Relaxed surfaces of TeSe5Sb4 (P2/m)

Miller indices refer to the conventional cell with roughly a = 7.1 Å, b = 4.1 Å, c = 10.0 Å, beta = 103.6°. A slab's termination, or an adsorbate's site, needn't be the most stable one. Unless it was free, the lattice is the bulk crystal's, which may come from another functional.

A (001) slab (8 Sb, 10 Se and 2 Te atoms), relaxed in r2SCAN+rVV10:
20
Lattice="4.0746 0 0 0 7.0409 0 0 0 31.2005" pbc="T T F"
Se 0 2.343 7.145
Se 2.037 5.843 7.281
Sb 2.037 1.2 8.674
Sb 0 4.633 8.784
Se 2.037 3.522 10.705
Te 0 7.04 10.709
Sb 0 2.412 12.62
Sb 2.037 5.845 12.739
Se 2.037 1.206 14.14
Se 0 4.695 14.278
Se 0 0.043 16.922
Se 2.037 3.532 17.061
Sb 2.037 5.933 18.462
Sb 0 2.326 18.58
Se 2.037 1.216 20.495
Te 0 4.739 20.491
Sb 0 0.105 22.416
Sb 2.037 3.538 22.526
Se 2.037 5.936 23.919
Se 0 2.395 24.056
